Relaxed point defects in TiO2 (P42/mnm)

Each is one defect in a periodic cell, named by the atoms that it adds and removes. Nearby atoms may have rearranged, and its site needn't be the most stable one. Unless it was free, the lattice is the bulk crystal's, which may come from another functional.

One interstitial Ne atom (NeO48Ti24), relaxed in r2SCAN with the lattice free:
73
Lattice="9.2298 0.0371 0 -4.6334 -4.6985 8.8581 -0.0741 -18.72 17.7162" pbc="T T T"
O 0.832 -0.959 1.48
O 5.541 -0.854 1.472
O 3.716 -3.758 4.43
Ti 2.265 -2.403 4.45
O -0.936 -3.773 4.456
O 3.156 -6.131 5.902
O 1.437 -3.201 5.902
O 7.807 -6.08 5.965
Ti -0.152 -4.71 5.965
Ti 4.746 -4.624 5.965
O 6.016 -3.214 5.965
Ti 2.174 -7.057 7.321
Ti 7.008 -7.126 7.42
O 0.907 -5.552 7.386
O 5.429 -5.62 7.378
Ti 4.48 -9.22 8.858
O 1.323 -7.927 8.858
O 5.948 -7.905 8.858
O -1.244 -6.501 8.858
O 3.126 -6.123 8.858
Ti 4.381 -4.844 8.858
O 0.917 -10.268 10.334
O 3.638 -8.424 10.334
Ti -2.221 -7.163 10.296
O 5.516 -10.126 10.384
O -0.96 -8.564 10.384
Ti 2.174 -7.057 10.395
O -1.427 -10.783 11.85
O 3.21 -10.776 11.822
O -3.248 -7.945 11.85
O 1.346 -7.915 11.822
Ti -0.067 -9.39 11.88
Ti 4.624 -9.304 11.88
O 3.679 -13.118 13.286
O 8.256 -13.095 13.26
Ti 2.228 -11.763 13.266
Ti -2.304 -11.63 13.308
O -3.756 -10.272 13.288
O 0.896 -10.258 13.314
O 3.17 -15.444 14.725
Ti 4.529 -14.051 14.695
Ti -0.01 -14.002 14.694
O 1.349 -12.607 14.724
O 7.806 -15.437 14.753
O 5.942 -12.577 14.752
Ti 6.979 -16.297 16.18
O 5.514 -14.929 16.24
O 0.883 -14.825 16.19
O 3.636 -13.226 16.19
O -0.995 -13.122 16.24
Ti 2.143 -16.226 16.278
Ne 2.242 -18.704 17.716
Ti 4.77 -18.508 17.716
O 6.026 -17.231 17.716
O 1.165 -16.888 17.716
O -1.401 -15.463 17.716
O 3.203 -15.447 17.716
Ti -4.559 -14.169 17.716
O -0.985 -17.838 19.189
O 3.725 -17.732 19.197
Ti 2.143 -16.226 19.155
Ti -2.251 -16.334 19.253
O 3.136 -20.139 20.609
Ti 0.075 -18.682 20.609
Ti 4.408 -18.731 20.609
O 1.345 -17.272 20.609
O -1.515 -20.19 20.672
O -3.233 -17.259 20.672
Ti -2.341 -20.99 22.124
O -3.793 -19.632 22.144
O 0.859 -19.618 22.118
O 3.611 -22.499 25.101
O -0.909 -22.43 25.093
